Relaxed structures: Im-3m Na(110) on Pm-3m LuPd(110)

4 cells of Na(110) on 3 of LuPd(110), with [1-10] along [1-11]; the film is strained by −0.6% and −0.6% in the plane and +0.7% along its normal. The learned potential PET-MAD placed the film on the substrate, for up to three pairs of terminations. DFT then relaxed up to 6 Å on each side of the interface, with the rest of the substrate held and the rest of the film rigid, and the same atoms of each slab alone.

The interface (Lu15Na16Pd15), relaxed in r2SCAN+rVV10:
46
Lattice="3.3955 4.802 0 -6.791 4.802 0 0 0 34.56" pbc="T T F"
Lu -3.398 4.789 6.615
Lu -0.002 4.789 6.615
Lu -3.398 9.591 6.615
Pd -1.699 2.385 6.878
Pd -5.094 7.187 6.878
Pd -1.699 7.187 6.878
Pd -5.093 4.794 8.953
Pd -1.698 4.794 8.953
Pd 1.698 4.794 8.953
Lu -0.001 2.394 9.097
Lu -3.397 7.196 9.097
Lu -0.001 7.196 9.097
Lu 0 0 11.45
Pd -1.698 2.401 11.45
Pd 1.698 2.401 11.45
Lu -3.395 4.802 11.45
Lu 0 4.802 11.45
Pd -1.698 7.203 11.45
Lu 0.002 2.401 13.803
Lu -3.373 7.209 13.832
Lu -0.013 7.201 13.835
Pd -5.083 4.807 13.9
Pd -1.697 4.802 13.902
Pd 1.7 4.803 13.887
Pd -1.695 2.411 16.02
Pd -5.087 7.198 16.01
Pd -1.688 7.205 16.149
Lu 0.004 0.015 16.227
Lu -3.387 4.808 16.236
Lu 0.011 4.784 16.231
Na -1.706 1.991 18.896
Na 1.763 2.711 18.883
Na -5.057 3.924 19.194
Na -1.681 5.504 19.248
Na 0.034 0.58 22.038
Na 0.119 4.168 22.055
Na -3.289 2.975 22.183
Na -3.373 6.579 22.191
Na -1.605 1.799 25.153
Na 1.79 2.999 25.153
Na -5.001 4.2 25.153
Na -1.605 5.4 25.153
Na 0.093 0.602 28.13
Na -3.303 3.003 28.13
Na 0.093 4.204 28.13
Na -3.303 6.605 28.13

The strained slab of Im-3m Na(110) alone (Na16), relaxed in r2SCAN+rVV10:
16
Lattice="3.3955 4.802 0 -6.791 4.802 0 0 0 22.4" pbc="T T F"
Na -1.623 1.762 6.675
Na 1.772 2.959 6.681
Na -5.017 4.16 6.678
Na -1.625 5.364 6.684
Na 0.093 0.586 9.674
Na -3.303 2.984 9.674
Na 0.092 4.185 9.677
Na -3.304 6.588 9.676
Na -1.593 1.801 12.658
Na 1.803 3.001 12.658
Na -4.988 4.202 12.658
Na -1.593 5.402 12.658
Na 0.105 0.604 15.635
Na -3.29 3.005 15.635
Na 0.105 4.206 15.635
Na -3.29 6.607 15.635
